Relaxed point defects in Ag2BeSnSe4 (I-42m)

Each is one defect in a periodic cell, named by the atoms that it adds and removes. Nearby atoms may have rearranged, and its site needn't be the most stable one. Unless it was free, the lattice is the bulk crystal's, which may come from another functional.

One Be vacancy (Ag32Be15Se64Sn16), relaxed in r2SCAN+rVV10:
127
Lattice="11.0402 11.0402 0 -11.0402 11.0402 0 0 11.0402 12.643" pbc="T T T"
Be -0.001 5.498 0.01
Sn -2.756 8.289 0.008
Sn 2.763 8.283 0.009
Be -5.544 11.056 0.012
Be 0.006 11.054 0.014
Be 5.552 11.051 0.012
Sn -2.753 13.812 0.005
Sn 2.767 13.81 0.009
Be 0.014 16.609 0.007
Be 5.518 16.576 0.037
Sn -8.287 13.786 0.063
Sn -2.729 19.343 0.069
Se -1.198 20.858 1.349
Se -1.234 4.24 1.431
Se -4.259 6.775 1.449
Se 1.252 6.755 1.419
Se -6.771 9.813 1.447
Se -1.235 9.798 1.425
Se 4.295 9.79 1.416
Se -9.81 12.27 1.355
Se -4.273 12.298 1.418
Se 1.26 12.289 1.429
Se 6.8 12.269 1.442
Se -6.734 15.344 1.396
Se -1.227 15.331 1.41
Se 4.286 15.309 1.447
Se -4.281 17.785 1.4
Se 1.258 17.829 1.445
Ag -8.334 11.169 3.126
Ag -10.92 13.731 3.129
Ag -0.119 19.355 3.128
Ag -2.68 21.924 3.124
Ag -2.724 5.495 3.163
Ag 0.004 8.252 3.175
Ag -2.772 11.027 3.169
Ag 2.777 11.012 3.173
Ag 5.528 13.738 3.173
Ag -5.531 13.807 3.164
Ag -0.008 13.788 3.173
Ag -8.261 16.531 3.167
Ag -2.767 16.548 3.161
Ag 2.741 16.536 3.176
Ag -5.498 19.289 3.167
Ag 5.519 19.326 3.173
Se -1.526 7.047 4.938
Se -3.995 9.523 4.937
Se 1.504 9.533 4.929
Se -7.028 12.566 4.925
Se -1.516 12.55 4.932
Se 3.98 12.565 4.942
Se -4.004 15.047 4.917
Se 1.513 15.03 4.94
Se 7.029 15.047 4.911
Se -9.527 15.054 4.919
Se -7.042 18.087 4.92
Se -1.525 18.073 4.921
Se 4.008 18.07 4.921
Se -4.013 20.578 4.917
Se 1.519 20.568 4.867
Se -1.52 23.6 4.877
Be 2.761 8.299 6.338
Sn -5.513 11.045 6.337
Sn 5.523 11.063 6.338
Be -8.276 13.815 6.337
Be -2.751 13.813 6.335
Be 8.294 13.807 6.314
Sn -5.517 16.572 6.33
Sn 0.009 16.571 6.335
Sn 5.523 16.558 6.346
Be -2.753 19.343 6.33
Be 2.762 19.344 6.31
Sn 0.01 22.09 6.286
Sn -0.003 27.608 6.341
Sn 0.002 11.049 6.376
Be 2.746 13.796 6.381
Be 8.296 19.341 6.374
Se -3.99 12.558 7.748
Se -7.024 15.052 7.75
Se -3.993 18.085 7.739
Se 1.539 18.081 7.736
Se -1.492 20.578 7.734
Se 4.019 20.562 7.744
Se -3.991 23.613 7.741
Se 1.523 23.59 7.732
Se -1.513 26.088 7.746
Se -1.49 9.526 7.809
Se 1.52 12.539 7.815
Se 4.013 15.043 7.774
Se -1.505 15.054 7.751
Se -9.512 18.077 7.75
Se 7.046 18.072 7.763
Se -7.025 20.575 7.754
Ag -2.657 11.174 9.543
Ag -0.172 13.677 9.541
Ag -2.772 16.535 9.494
Ag 2.709 16.515 9.525
Ag -5.523 19.292 9.494
Ag 0.002 19.288 9.487
Ag 5.552 19.342 9.522
Ag -2.767 22.055 9.485
Ag 2.771 22.063 9.493
Ag -5.553 24.76 9.528
Ag 0.007 24.821 9.487
Ag 5.537 24.83 9.494
Ag -2.712 27.609 9.53
Ag 2.772 27.596 9.505
Ag -10.824 19.437 9.559
Ag -8.426 21.82 9.561
Se 1.204 15.258 11.231
Se -1.248 17.797 11.242
Se 4.264 17.81 11.209
Se -4.287 20.84 11.247
Se 1.238 20.836 11.241
Se 6.81 20.862 11.237
Se -6.835 23.271 11.221
Se -1.248 23.322 11.236
Se 4.281 23.327 11.243
Se -4.276 26.347 11.21
Se 1.238 26.364 11.245
Se -1.203 28.908 11.219
Se -4.313 15.353 11.253
Se -6.747 17.795 11.258
Se -1.23 12.254 11.368
Se -9.869 20.891 11.434
Sn -2.773 13.799 12.6
Be 5.528 16.571 12.622
Sn -8.279 19.344 12.62

One Be vacancy (Ag32Be15Se64Sn16, charge -1, atomic moments summing to 0.7 μB), relaxed in r2SCAN+rVV10:
127
Lattice="11.0402 11.0402 0 -11.0402 11.0402 0 0 11.0402 12.643" pbc="T T T"
Be 0.008 5.512 0.016
Be -5.522 5.562 0.043
Sn -2.755 8.307 0.024
Sn 2.766 8.305 0.013
Be -5.556 11.08 0.008
Be 0.004 11.079 0.015
Be 5.56 11.079 0.02
Sn -2.766 13.839 0.011
Sn 2.772 13.838 0.017
Be 0.004 16.637 0.013
Sn -8.279 13.813 0.055
Sn -2.726 19.374 0.059
Se -9.807 12.254 1.292
Se -1.167 20.899 1.297
Se -1.194 4.237 1.448
Se 1.273 6.763 1.426
Se -6.781 9.836 1.447
Se -1.217 9.809 1.437
Se 4.303 9.802 1.424
Se -4.26 12.295 1.42
Se 1.279 12.291 1.431
Se -1.224 15.336 1.419
Se -6.716 15.361 1.402
Se -4.261 17.795 1.396
Se -4.243 6.784 1.465
Se 6.833 12.261 1.456
Se 4.301 15.316 1.459
Se 1.259 17.835 1.455
Ag -8.382 11.183 3.124
Ag -10.852 13.649 3.133
Ag -0.148 19.39 3.103
Ag -2.646 21.824 3.14
Ag -2.699 5.463 3.164
Ag 0.008 8.229 3.184
Ag -2.759 11.009 3.185
Ag 2.764 10.981 3.193
Ag -0.006 13.75 3.17
Ag 5.533 13.691 3.171
Ag -5.528 13.779 3.158
Ag -8.262 16.506 3.183
Ag -2.753 16.548 3.177
Ag 2.73 16.511 3.182
Ag -5.491 19.263 3.164
Ag 5.494 19.328 3.159
Se -1.543 7.059 4.942
Se -4.02 9.533 4.938
Se -7.048 12.578 4.925
Se -1.523 12.559 4.947
Se 3.965 12.576 4.947
Se 1.494 15.036 4.946
Se -9.55 15.06 4.928
Se -4.019 15.062 4.919
Se 7.014 15.055 4.899
Se -7.05 18.1 4.924
Se -1.517 18.108 4.917
Se 3.997 18.077 4.912
Se -4.029 20.581 4.927
Se 1.512 20.579 4.864
Se -1.524 23.598 4.859
Se 1.482 9.544 4.952
Sn -0.005 5.557 6.344
Be 2.76 8.319 6.342
Sn -5.519 11.076 6.339
Sn 5.521 11.085 6.339
Be -8.276 13.844 6.339
Be -2.759 13.843 6.336
Be 8.299 13.827 6.287
Sn -5.517 16.596 6.342
Sn 0.006 16.602 6.335
Sn 5.523 16.578 6.339
Be -2.753 19.364 6.33
Be 2.765 19.37 6.299
Sn 0.015 22.113 6.281
Be -2.758 8.325 6.37
Sn -0.004 11.071 6.396
Be 2.744 13.826 6.387
Se -3.978 12.569 7.749
Se -1.487 15.062 7.748
Se 1.554 18.098 7.733
Se -1.473 20.586 7.726
Se 4.03 20.569 7.742
Se -3.963 23.618 7.728
Se 1.531 23.602 7.733
Se -1.501 26.086 7.734
Se -1.496 9.527 7.806
Se 1.537 12.55 7.821
Se -7.016 15.064 7.761
Se 4.031 15.052 7.777
Se -9.511 18.098 7.756
Se -3.974 18.096 7.751
Se 7.057 18.072 7.763
Se -7.003 20.575 7.751
Ag -2.641 11.155 9.539
Ag -0.184 13.642 9.529
Ag -2.767 16.504 9.503
Ag 2.705 16.495 9.514
Ag -5.521 19.274 9.51
Ag 0 19.268 9.491
Ag 5.567 19.319 9.515
Ag -8.402 21.788 9.538
Ag -2.759 22.026 9.482
Ag 2.765 22.045 9.493
Ag -5.535 24.721 9.508
Ag -0.002 24.799 9.498
Ag 5.551 24.817 9.509
Ag -2.703 27.573 9.516
Ag 2.768 27.593 9.513
Ag -10.849 19.416 9.564
Se 1.2 15.272 11.228
Se 4.252 17.824 11.211
Se 1.227 20.845 11.245
Se 6.791 20.872 11.233
Se -6.834 23.291 11.217
Se -1.269 23.333 11.245
Se -4.294 26.354 11.208
Se -1.232 28.9 11.221
Se -4.317 15.361 11.274
Se -6.763 17.808 11.277
Se -1.259 17.805 11.256
Se -4.291 20.847 11.255
Se 4.269 23.337 11.25
Se 1.226 26.374 11.251
Se -1.234 12.253 11.373
Se -9.871 20.902 11.405
Sn -2.752 13.814 12.62
Be 5.529 16.6 12.626
Sn -8.302 19.368 12.627

Ag in place of one Sn atom (Ag13Be6Se24Sn5, charge -3), relaxed in r2SCAN+rVV10:
48
Lattice="8.2801 2.76 6.3215 2.76 -8.2801 -6.3215 2.76 8.2801 -6.3215" pbc="T T T"
Be 5.511 0.019 -12.552
Ag 5.597 -2.754 -9.374
Ag 5.383 2.779 -9.37
Se 3.993 -4.059 -7.72
Se 7.183 -1.607 -7.732
Se 3.884 1.569 -7.707
Se 9.471 1.552 -7.733
Se 7.052 4.03 -7.744
Ag 5.488 -0.082 -6.456
Sn 10.992 0.062 -6.308
Sn 5.497 5.474 -6.315
Be 2.797 -2.809 -6.227
Be 8.217 2.773 -6.249
Se 7.014 1.539 -5.013
Se 7.048 7.023 -4.965
Se 7.106 -4.044 -4.911
Se 3.961 -1.591 -4.932
Se 9.497 -1.436 -4.864
Se 3.968 3.999 -4.889
Se 9.499 4.05 -4.938
Se 4.009 -6.976 -4.846
Se 12.544 1.514 -4.839
Ag 5.472 -2.773 -3.262
Ag 2.798 -0.169 -3.163
Ag 8.22 0.31 -3.16
Ag 5.66 2.742 -3.218
Ag 11.028 2.898 -3.166
Ag 5.492 8.191 -3.17
Ag 8.285 5.553 -3.133
Se 6.78 -1.236 -1.515
Se 4.283 1.243 -1.47
Se 9.82 -4.277 -1.399
Se 9.918 1.185 -1.411
Se 6.82 4.245 -1.385
Se 9.757 6.827 -1.372
Se 1.211 -1.227 -1.345
Be 5.538 -0.025 -0.069
Sn 8.377 2.709 -0.054
Sn 8.247 -2.745 -0.027
Sn 2.797 2.748 0
Be 5.583 5.537 -0.015
Be 11.027 5.511 -0.023
Se 9.757 -1.286 1.405
Se 6.782 1.225 1.353
Se 9.812 4.22 1.434
Ag 8.283 5.522 3.091
Ag 8.279 0.025 3.157
Ag 5.54 2.695 3.19

Ag in place of one Sn atom (Ag13Be6Se24Sn5, charge -1), relaxed in r2SCAN+rVV10:
48
Lattice="8.2801 2.76 6.3215 2.76 -8.2801 -6.3215 2.76 8.2801 -6.3215" pbc="T T T"
Be 5.513 -0.004 -12.575
Ag 5.62 -2.672 -9.444
Ag 5.206 2.733 -9.419
Se 4.056 -3.985 -7.752
Se 9.482 1.51 -7.785
Se 6.957 3.958 -7.797
Se 7.163 -1.594 -7.709
Se 3.985 1.505 -7.57
Be 2.819 -2.731 -6.317
Ag 5.616 -0.123 -6.296
Sn 10.99 0.029 -6.318
Be 8.21 2.726 -6.338
Sn 5.503 5.489 -6.33
Se 9.484 4.017 -4.977
Se 7.046 7.018 -4.957
Se 3.974 -6.98 -4.856
Se 7.038 -4.017 -4.893
Se 3.96 -1.578 -4.903
Se 9.52 -1.505 -4.876
Se 7.095 1.536 -4.928
Se 12.493 1.534 -4.854
Se 4.003 4.011 -4.877
Ag 5.414 -2.751 -3.16
Ag 2.765 -0.119 -3.182
Ag 5.643 2.716 -3.195
Ag 8.294 5.519 -3.157
Ag 5.46 8.191 -3.166
Ag 11.078 -2.731 -3.143
Ag 8.256 0.139 -3.138
Ag 11.064 3.057 -3.127
Se 6.78 -1.262 -1.487
Se 4.268 1.244 -1.455
Se 9.9 1.277 -1.484
Se 9.814 -4.298 -1.429
Se 1.213 -1.238 -1.368
Se 6.816 4.225 -1.4
Se 9.759 6.802 -1.386
Be 5.531 -0.012 -0.055
Sn 8.275 -2.774 -0.039
Sn 2.776 2.745 0.003
Sn 8.349 2.733 -0.033
Be 5.577 5.476 -0.009
Be 11.022 5.531 -0.001
Se 9.786 -1.244 1.344
Se 6.803 1.219 1.37
Se 9.79 4.256 1.441
Ag 5.529 2.714 3.14
Ag 8.298 -0.033 3.166

Ag in place of one Sn atom (Ag13Be6Se24Sn5, charge +1), relaxed in r2SCAN+rVV10:
48
Lattice="8.2801 2.76 6.3215 2.76 -8.2801 -6.3215 2.76 8.2801 -6.3215" pbc="T T T"
Be 5.517 -0.001 -12.593
Ag 5.358 2.721 -9.429
Se 4.048 -4.002 -7.772
Se 9.489 1.497 -7.771
Se 6.988 3.976 -7.783
Se 7.082 -1.536 -7.667
Se 3.956 1.541 -7.666
Be 2.802 -2.757 -6.334
Be 8.284 -2.753 -6.312
Ag 5.518 -0.012 -6.299
Sn 11.021 0.008 -6.317
Be 8.242 2.747 -6.331
Sn 5.504 5.513 -6.345
Se 7.043 7.036 -4.96
Se 4.004 -7.017 -4.862
Se 7.01 -3.994 -4.879
Se 3.955 -1.553 -4.932
Se 9.509 -1.485 -4.854
Se 12.556 1.483 -4.86
Se 7.058 1.561 -4.934
Se 4.033 3.98 -4.887
Se 9.518 3.999 -4.945
Ag 5.388 -2.731 -3.184
Ag 2.806 -0.148 -3.152
Ag 8.246 0.168 -3.18
Ag 5.687 2.776 -3.17
Ag 8.279 5.52 -3.182
Ag 11.107 2.882 -3.131
Ag 2.917 5.548 -3.099
Ag 5.489 8.161 -3.117
Se 6.773 -1.241 -1.497
Se 4.283 1.27 -1.474
Se 9.865 1.267 -1.468
Se 9.799 -4.286 -1.419
Se 1.189 -1.255 -1.408
Se 6.799 4.297 -1.376
Se 9.768 6.761 -1.4
Be 5.532 0.003 -0.062
Sn 8.266 -2.746 -0.027
Sn 2.77 2.74 0.001
Sn 8.327 2.757 -0.015
Be 11.037 5.515 -0.009
Se 9.795 -1.236 1.375
Se 6.771 1.248 1.38
Se 9.83 4.242 1.461
Ag 8.243 -0.047 3.15
Ag 5.518 2.746 3.161
Ag 8.295 5.509 3.161

Ag in place of one Sn atom (Ag13Be6Se24Sn5, charge -2, atomic moments summing to 0.8 μB), loosely relaxed in r2SCAN+rVV10:
48
Lattice="8.2801 2.76 6.3215 2.76 -8.2801 -6.3215 2.76 8.2801 -6.3215" pbc="T T T"
Be 5.506 0.002 -12.566
Ag 5.622 -2.679 -9.436
Ag 5.242 2.729 -9.418
Se 9.485 1.532 -7.769
Se 6.982 3.963 -7.774
Se 4.048 -4.008 -7.74
Se 7.169 -1.594 -7.713
Se 3.953 1.522 -7.6
Be 2.821 -2.764 -6.28
Ag 5.586 -0.094 -6.321
Sn 10.976 0.034 -6.32
Be 8.222 2.743 -6.301
Sn 5.503 5.478 -6.336
Se 9.494 4.039 -4.962
Se 7.047 7.02 -4.97
Se 3.986 -6.987 -4.855
Se 7.048 -4.026 -4.9
Se 3.96 -1.587 -4.907
Se 9.52 -1.506 -4.879
Se 7.082 1.549 -4.937
Se 12.498 1.521 -4.856
Se 3.988 4.013 -4.886
Ag 5.418 -2.765 -3.177
Ag 2.77 -0.126 -3.182
Ag 8.278 0.172 -3.161
Ag 5.628 2.731 -3.203
Ag 5.48 8.186 -3.167
Ag 11.062 -2.738 -3.145
Ag 11.063 3.011 -3.141
Ag 8.28 5.532 -3.149
Se 6.781 -1.246 -1.502
Se 4.271 1.24 -1.454
Se 9.913 1.239 -1.455
Se 9.806 -4.298 -1.414
Se 1.212 -1.231 -1.358
Se 6.816 4.223 -1.393
Se 9.757 6.809 -1.382
Be 5.54 -0.017 -0.062
Sn 8.262 -2.756 -0.049
Sn 2.779 2.746 0.001
Sn 8.369 2.723 -0.044
Be 5.572 5.488 -0.016
Be 11.017 5.524 -0.004
Se 9.771 -1.26 1.359
Se 6.804 1.22 1.36
Se 9.784 4.255 1.443
Ag 5.529 2.711 3.139
Ag 8.295 -0.016 3.17

Ag in place of one Sn atom (Ag13Be6Se24Sn5, atomic moments summing to 0.8 μB), relaxed in r2SCAN+rVV10:
48
Lattice="8.2801 2.76 6.3215 2.76 -8.2801 -6.3215 2.76 8.2801 -6.3215" pbc="T T T"
Be 5.513 0.002 -12.589
Ag 5.278 2.736 -9.426
Se 4.05 -3.993 -7.768
Se 9.479 1.501 -7.783
Se 6.971 3.973 -7.796
Se 7.108 -1.562 -7.689
Se 3.962 1.526 -7.627
Be 2.812 -2.746 -6.329
Ag 5.554 -0.057 -6.299
Sn 11.002 0.021 -6.321
Be 8.225 2.744 -6.344
Sn 5.503 5.508 -6.344
Se 9.502 4.011 -4.968
Se 7.042 7.032 -4.962
Se 3.984 -6.996 -4.862
Se 7.025 -4.006 -4.893
Se 3.956 -1.568 -4.915
Se 9.507 -1.488 -4.868
Se 12.523 1.508 -4.863
Se 7.066 1.558 -4.938
Se 4.02 3.994 -4.888
Ag 5.414 -2.748 -3.181
Ag 2.783 -0.136 -3.164
Ag 8.251 0.167 -3.17
Ag 5.658 2.753 -3.182
Ag 8.289 5.524 -3.177
Ag 11.081 2.957 -3.135
Ag 2.885 5.578 -3.12
Ag 5.465 8.172 -3.146
Se 6.775 -1.245 -1.5
Se 4.27 1.261 -1.467
Se 9.878 1.272 -1.474
Se 9.801 -4.293 -1.431
Se 1.194 -1.248 -1.393
Se 6.808 4.266 -1.391
Se 9.76 6.782 -1.394
Be 5.529 -0.002 -0.065
Sn 8.27 -2.756 -0.045
Sn 2.767 2.746 0
Sn 8.334 2.747 -0.022
Be 5.544 5.505 -0.007
Be 11.027 5.524 -0.007
Se 9.787 -1.238 1.353
Se 6.784 1.234 1.371
Se 9.81 4.25 1.452
Ag 5.519 2.723 3.146
Ag 8.265 -0.045 3.153
Ag 8.299 5.531 3.164

One interstitial Be atom (Ag12Be7Se24Sn6, charge +2), relaxed in r2SCAN+rVV10:
49
Lattice="8.2801 2.76 6.3215 2.76 -8.2801 -6.3215 2.76 8.2801 -6.3215" pbc="T T T"
Ag 8.275 0.058 -9.473
Ag 5.555 2.779 -9.462
Se 7.07 -1.487 -7.752
Se 9.522 1.646 -7.814
Se 4.064 -3.967 -7.715
Se 4.021 1.55 -7.73
Se 7.04 4.016 -7.72
Be 2.833 -8.198 -6.278
Be 2.789 -2.799 -6.295
Be 8.23 -2.703 -6.306
Sn 5.53 0.006 -6.34
Sn 11.103 0.347 -6.333
Be 2.841 2.722 -6.276
Be 8.303 2.809 -6.318
Sn 5.482 5.461 -6.319
Se 9.706 -1.449 -5.025
Se 4.082 -6.948 -4.912
Se 7.027 -3.883 -4.879
Se 3.915 -1.396 -4.917
Se 7.161 1.429 -4.945
Se 9.548 4.021 -4.898
Se 6.93 7.008 -4.905
Se 12.667 1.622 -4.815
Se 4.014 3.943 -4.848
Ag 8.32 -5.361 -3.197
Ag 5.37 -2.687 -3.205
Ag 5.596 2.6 -3.245
Ag 8.271 5.559 -3.231
Ag 11.069 -2.724 -3.085
Ag 8.175 -0.02 -3.067
Ag 11.042 2.833 -3.14
Ag 2.816 5.505 -3.148
Ag 2.813 -0.044 -2.997
Se 9.881 1.15 -1.483
Se 9.835 -4.264 -1.39
Se 1.184 -1.287 -1.377
Se 6.703 -1.301 -1.389
Se 4.359 1.307 -1.394
Se 6.896 4.267 -1.286
Se 9.691 6.767 -1.277
Sn 8.29 -2.76 -0.011
Be 5.471 -0.078 0.029
Sn 8.252 2.42 -0.009
Sn 2.832 2.82 0.004
Be 8.292 5.516 0.014
Se 9.64 4.206 1.312
Se 9.814 -1.275 1.412
Se 6.651 1.156 1.492
Ag 8.38 0.059 3.107

One interstitial Be atom (Ag12Be7Se24Sn6), loosely relaxed in r2SCAN+rVV10:
49
Lattice="8.2801 2.76 6.3215 2.76 -8.2801 -6.3215 2.76 8.2801 -6.3215" pbc="T T T"
Ag 8.274 0.079 -9.469
Ag 5.537 2.737 -9.476
Se 7.1 -1.494 -7.75
Se 9.467 1.718 -7.834
Se 4.059 -3.959 -7.729
Se 3.96 1.579 -7.729
Se 7.034 3.97 -7.722
Sn 5.503 0.003 -6.368
Sn 11.083 0.357 -6.361
Be 2.824 -8.213 -6.295
Be 2.807 -2.816 -6.296
Be 8.244 -2.691 -6.302
Be 8.279 2.803 -6.306
Sn 5.455 5.456 -6.324
Be 2.79 2.72 -6.248
Se 9.7 -1.492 -5.027
Se 4.068 -6.975 -4.94
Se 7.043 -3.861 -4.879
Se 3.886 -1.419 -4.906
Se 7.161 1.415 -4.938
Se 9.514 4.004 -4.888
Se 6.932 7.027 -4.916
Se 12.689 1.667 -4.814
Se 3.967 3.923 -4.833
Ag 5.625 2.649 -3.257
Ag 8.33 -5.388 -3.238
Ag 5.352 -2.714 -3.194
Ag 2.818 5.542 -3.153
Ag 8.237 5.561 -3.227
Ag 8.197 -0.081 -3.098
Ag 11.024 2.818 -3.126
Ag 2.751 -0.004 -3.005
Se 9.973 1.015 -1.555
Se 9.839 -4.296 -1.405
Se 1.135 -1.285 -1.415
Se 6.679 -1.302 -1.4
Se 4.39 1.269 -1.429
Se 6.811 4.332 -1.317
Se 9.722 6.726 -1.279
Sn 8.231 2.348 -0.078
Sn 8.276 -2.78 -0.026
Be 5.445 -0.092 0.022
Sn 2.855 2.813 -0.018
Be 8.281 5.486 -0.012
Se 9.658 4.216 1.293
Se 9.824 -1.29 1.401
Se 6.579 1.058 1.526
Ag 8.328 -0.028 3.108
Ag 8.349 5.512 3.243

One Sn vacancy (Ag12Be6Se24Sn5, charge -4), loosely relaxed in r2SCAN+rVV10:
47
Lattice="8.2801 2.76 6.3215 2.76 -8.2801 -6.3215 2.76 8.2801 -6.3215" pbc="T T T"
Be 5.519 0.045 -12.539
Ag 5.237 2.761 -9.335
Se 4.029 -4.062 -7.773
Se 9.466 1.485 -7.771
Se 7.063 4.052 -7.787
Se 6.997 -1.486 -7.492
Se 4.067 1.449 -7.504
Be 2.829 -2.799 -6.277
Be 8.306 -2.697 -6.321
Sn 11.012 0.053 -6.314
Be 2.808 2.702 -6.33
Be 8.158 2.697 -6.275
Sn 5.511 5.445 -6.324
Se 6.851 1.392 -5.22
Se 4.061 -1.511 -5.135
Se 7.027 7.033 -4.96
Se 7.099 -4.04 -4.879
Se 4.002 4.003 -4.854
Se 9.465 3.971 -4.944
Se 4.023 -6.947 -4.843
Se 9.502 -1.407 -4.84
Se 12.545 1.54 -4.835
Ag 5.388 -2.663 -3.303
Ag 5.808 2.638 -3.258
Ag 2.866 -0.35 -3.225
Ag 8.156 0.591 -3.242
Ag 11.144 3.101 -3.106
Ag 8.286 5.532 -3.137
Ag 2.995 5.64 -3.05
Ag 5.295 7.999 -3.131
Se 6.801 -1.202 -1.525
Se 4.269 1.234 -1.485
Se 9.898 1.2 -1.462
Se 9.796 -4.272 -1.381
Se 6.763 4.269 -1.375
Se 9.808 6.779 -1.354
Se 1.224 -1.222 -1.331
Be 5.53 -0.021 -0.087
Sn 8.378 2.725 -0.084
Sn 8.2 -2.748 -0.013
Sn 2.81 2.779 -0.015
Se 6.788 1.227 1.339
Se 9.78 -1.276 1.367
Se 9.813 4.198 1.453
Ag 8.272 5.513 3.091
Ag 8.298 0.012 3.156
Ag 5.529 2.673 3.204

One Sn vacancy (Ag12Be6Se24Sn5, charge -2, atomic moments summing to 1.5 μB), loosely relaxed in r2SCAN+rVV10:
47
Lattice="8.2801 2.76 6.3215 2.76 -8.2801 -6.3215 2.76 8.2801 -6.3215" pbc="T T T"
Be 5.518 0.02 -12.581
Ag 5.11 2.596 -9.373
Ag 5.887 -2.497 -9.347
Se 4.112 -3.976 -7.835
Se 9.483 1.414 -7.835
Se 6.969 3.982 -7.849
Se 4.16 1.37 -7.353
Se 6.918 -1.342 -7.329
Be 2.843 -2.71 -6.374
Be 8.22 2.701 -6.367
Be 8.245 -2.697 -6.265
Sn 11.027 0 -6.315
Be 2.819 2.675 -6.261
Sn 5.509 5.451 -6.321
Se 4.154 -1.372 -5.298
Se 6.918 1.429 -5.224
Se 9.51 3.968 -4.97
Se 4.001 -6.988 -4.855
Se 12.546 1.514 -4.856
Se 7.017 7.016 -4.927
Se 6.943 -3.963 -4.818
Se 9.511 -1.436 -4.809
Se 4.024 4.011 -4.8
Ag 5.138 -2.526 -3.255
Ag 2.949 -0.431 -3.269
Ag 5.811 2.613 -3.252
Ag 8.11 0.41 -3.243
Ag 11.262 3.156 -3.072
Ag 8.277 5.471 -3.146
Ag 5.267 7.927 -3.074
Se 6.763 -1.225 -1.504
Se 4.261 1.242 -1.464
Se 9.859 1.321 -1.531
Se 9.796 -4.278 -1.422
Se 1.248 -1.248 -1.383
Se 6.72 4.271 -1.348
Se 9.812 6.704 -1.341
Be 5.518 -0.004 -0.052
Sn 8.252 -2.736 -0.036
Sn 2.776 2.766 -0.008
Sn 8.325 2.755 -0.03
Se 9.842 -1.232 1.336
Se 6.79 1.228 1.388
Se 9.835 4.144 1.523
Ag 5.479 2.734 3.141
Ag 8.323 5.537 3.139
Ag 8.293 -0.075 3.176

One Sn vacancy (Ag12Be6Se24Sn5), relaxed in r2SCAN+rVV10:
47
Lattice="8.2801 2.76 6.3215 2.76 -8.2801 -6.3215 2.76 8.2801 -6.3215" pbc="T T T"
Be 5.536 0.019 -12.594
Ag 5.089 2.533 -9.334
Se 4.142 -3.938 -7.873
Se 9.5 1.365 -7.867
Se 6.925 3.974 -7.902
Se 6.84 -1.239 -7.261
Se 4.206 1.315 -7.266
Be 2.814 -2.679 -6.438
Be 8.233 2.693 -6.445
Sn 5.508 -5.508 -6.319
Sn 5.514 5.467 -6.323
Be 8.203 -2.653 -6.247
Be 2.828 2.66 -6.199
Se 4.153 -1.31 -5.363
Se 6.89 1.414 -5.292
Se 9.516 3.937 -4.992
Se 7.022 7.002 -4.905
Se 4.007 -7.003 -4.848
Se 6.896 -3.926 -4.802
Se 9.503 -1.398 -4.794
Se 12.579 1.512 -4.844
Se 4.082 3.994 -4.755
Ag 5.113 -2.488 -3.297
Ag 2.98 -0.42 -3.287
Ag 8.074 0.395 -3.287
Ag 8.226 -5.529 -3.201
Ag 11.061 -2.717 -3.164
Ag 5.83 2.516 -3.243
Ag 8.316 5.445 -3.151
Ag 11.292 3.173 -3.02
Ag 3.198 5.778 -2.97
Ag 5.299 7.87 -3.014
Se 9.814 1.388 -1.576
Se 6.742 -1.226 -1.509
Se 9.793 -4.288 -1.45
Se 1.258 -1.262 -1.414
Se 4.249 1.256 -1.446
Se 6.688 4.304 -1.361
Se 9.845 6.661 -1.327
Sn 8.253 -2.746 -0.061
Be 5.512 0.006 -0.033
Sn 8.278 2.792 -0.014
Sn 8.322 8.272 0.017
Se 9.855 -1.239 1.312
Se 6.796 1.232 1.406
Se 9.824 4.133 1.566
Ag 8.305 -0.124 3.169

One Sn vacancy (Ag12Be6Se24Sn5, charge -3, atomic moments summing to 0.7 μB), relaxed in r2SCAN+rVV10:
47
Lattice="8.2801 2.76 6.3215 2.76 -8.2801 -6.3215 2.76 8.2801 -6.3215" pbc="T T T"
Be 5.514 0.034 -12.55
Ag 5.831 -2.533 -9.36
Ag 8.007 -0.322 -9.407
Ag 5.154 2.722 -9.351
Se 4.101 -4.004 -7.798
Se 9.465 1.445 -7.81
Se 7.023 4.026 -7.815
Se 6.934 -1.399 -7.37
Se 4.103 1.427 -7.448
Be 2.881 -2.738 -6.313
Be 8.283 -2.715 -6.316
Sn 11.007 0.026 -6.31
Be 2.813 2.714 -6.312
Be 8.2 2.711 -6.33
Sn 5.519 5.471 -6.327
Se 6.902 1.435 -5.207
Se 4.099 -1.459 -5.138
Se 9.495 3.979 -4.961
Se 7.066 -4.038 -4.863
Se 7.024 7.05 -4.936
Se 4.001 -6.963 -4.835
Se 9.503 -1.441 -4.833
Se 12.526 1.53 -4.839
Se 4.014 4.032 -4.831
Ag 5.356 -2.641 -3.269
Ag 8.158 0.476 -3.251
Ag 5.779 2.631 -3.257
Ag 2.857 -0.33 -3.237
Ag 8.296 5.517 -3.155
Ag 11.179 3.105 -3.077
Se 6.8 -1.21 -1.514
Se 4.267 1.232 -1.48
Se 9.886 1.256 -1.494
Se 9.802 -4.27 -1.401
Se 6.761 4.271 -1.385
Se 9.803 6.766 -1.358
Se 1.23 -1.222 -1.349
Be 5.536 -0.007 -0.072
Sn 8.37 2.756 -0.061
Sn 8.246 -2.729 -0.014
Sn 2.801 2.757 -0.004
Se 9.832 -1.23 1.349
Se 6.813 1.233 1.352
Se 9.815 4.222 1.464
Ag 8.303 5.548 3.139
Ag 8.303 -0.02 3.166
Ag 5.529 2.675 3.188
